Relaxed point defects in ScWN3 (R3c)

Each is one defect in a periodic cell, named by the atoms that it adds and removes. Nearby atoms may have rearranged, and its site needn't be the most stable one. Unless it was free, the lattice is the bulk crystal's, which may come from another functional.

One interstitial Cd atom (CdN48Sc16W16), relaxed in r2SCAN with the lattice free:
81
Lattice="5.3304 9.2326 -0.0001 5.3304 -9.2326 0 -0.0001 6.155 -9.6095" pbc="T T T"
Sc 2.666 1.538 -9.244
W 5.303 3.113 -8.863
W 2.666 7.693 -8.878
W 8.042 7.7 -8.863
W 5.314 12.267 -8.863
N 6.346 -1.803 -8.051
N 6.345 1.719 -8.124
N 9.034 2.723 -8.068
N 0.67 4.633 -8.124
N 5.839 4.663 -8.068
N 3.72 6.395 -8.051
N 9.117 6.46 -8.068
N 6.314 7.494 -8.124
N 3.264 9.255 -8.051
N 3.289 -0.009 -7.928
N 3.695 2.851 -7.928
N 6.346 11.005 -7.929
Cd 7.997 4.616 -7.701
Sc 5.333 -0.036 -7.202
Sc 2.696 4.635 -7.202
Sc 5.3 9.248 -7.202
W 5.388 -3.098 -6.475
W 7.951 1.499 -6.475
W 5.32 6.213 -6.475
W 2.666 1.538 -6.357
N 7.184 2.988 -5.76
N 9.813 4.726 -5.76
N 6.993 6.133 -5.76
N 4.725 -1.556 -5.626
N 6.926 0.161 -5.644
N 4.329 1.261 -5.568
N 2.075 3.117 -5.568
N 4.316 4.868 -5.626
N 1.729 5.916 -5.644
N 4.674 7.77 -5.644
N 6.925 9.469 -5.568
N 4.288 10.535 -5.626
Sc 2.714 -1.496 -4.799
Sc 5.27 3.096 -4.8
Sc 7.997 4.616 -4.772
Sc 2.666 7.693 -4.825
Sc 5.346 12.246 -4.8
W 5.356 0.014 -4.044
W 2.642 4.629 -4.044
W 5.332 9.204 -4.044
N 6.324 -4.854 -3.232
N 3.334 -3.042 -3.202
N 6.405 -1.295 -3.212
N 3.687 -0.258 -3.196
N 9.005 -0.284 -3.212
N 0.601 1.552 -3.196
N 5.962 1.566 -3.232
N 9.027 3.25 -3.202
N 3.712 3.32 -3.196
N 6.299 4.406 -3.202
N 3.25 6.192 -3.213
N 6.373 7.902 -3.232
Sc 5.394 -3.053 -2.446
Sc 2.666 1.538 -2.39
Sc 7.987 1.471 -2.446
Sc 5.278 6.196 -2.446
W 7.997 4.616 -2.23
W 5.287 -6.216 -1.68
W 2.741 -1.548 -1.68
W 5.302 3.146 -1.68
W 7.997 -1.539 -1.649
N 4.499 -4.595 -0.956
N 7.1 3.017 -0.956
N 7.061 6.192 -0.956
N 2.072 0.006 -0.853
N 4.291 1.789 -0.853
N 1.637 2.819 -0.853
N 6.934 -2.861 -0.838
N 4.349 -1.79 -0.803
N 7.384 0.042 -0.838
N 9.603 1.745 -0.803
N 4.707 4.66 -0.803
N 4.343 7.433 -0.839
Sc 7.946 -4.65 -0.022
Sc 0.055 -0.028 -0.022
Sc 5.328 0.06 -0.022
